Relaxed point defects in Ti5Sb3Ge (P63/mcm)

Each is one defect in a periodic cell, named by the atoms that it adds and removes. Nearby atoms may have rearranged, and its site needn't be the most stable one. Unless it was free, the lattice is the bulk crystal's, which may come from another functional.

One interstitial O atom (Ge6OSb18Ti30), relaxed in PBEsol with the lattice free:
55
Lattice="8.1951 0.0685 5.4672 -4.0372 7.0724 5.4658 -4.1565 -7.1419 5.4667" pbc="T T T"
Ge -0.012 0.019 2.705
Ti -3.057 -5.249 4.079
Sb -1.675 -2.803 4.087
Ti 1.041 -1.848 4.096
Ti -2.178 -0.021 4.105
Sb 3.205 0.027 4.073
Ti 6.002 0.034 4.072
Ti 1.11 1.902 4.082
Sb -1.608 2.761 4.113
Ti -2.974 5.191 4.059
Ti 4.094 2.358 5.411
Ti -0.042 -4.706 5.453
Ti 4.066 -2.319 5.454
Ge -0.003 0.043 5.479
Ti -4.064 2.33 5.454
Ti 0.023 4.759 5.503
Sb -2.556 -4.325 6.809
Sb 1.573 -2.764 6.814
Ti -1.081 -1.91 6.811
O -4.459 -1.267 6.805
Ti 2.191 0.025 6.826
Sb 4.976 0.032 6.814
Sb -2.87 0.241 6.824
Ti -0.859 2.118 6.832
Sb 1.717 2.836 6.815
Sb -2.482 4.348 6.82
Ti 4.041 -2.351 8.137
Ti -0.064 -4.731 8.166
Ti -4.241 -2.531 8.237
Ge 0.009 0.032 8.175
Ti -4.051 2.355 8.197
Ti 4.107 2.361 8.197
Ti 0.045 4.772 8.166
Sb 2.406 -4.348 9.505
Sb -1.676 -2.791 9.536
Ti -2.164 0.022 9.536
Sb 3.224 0.02 9.54
Ti 1.115 1.91 9.548
Ti 1.043 -1.902 9.552
Sb -4.959 -0.017 9.56
Sb -1.573 2.829 9.555
Sb 2.52 4.331 9.552
Ti 3.943 -2.49 10.854
Ge 0.015 0.011 10.922
Ti 2.923 -5.189 12.28
Sb 1.423 -2.864 12.272
Ti -1.169 -1.865 12.267
Ti -6.013 -0.033 12.266
Sb -3.229 0.009 12.275
Ti 2.203 0.002 12.291
Ti -1.097 1.898 12.259
Sb 1.635 2.801 12.283
Ti 3.028 5.237 12.295
Ge -0.007 0.005 13.625
Ge -0.013 0.001 16.38
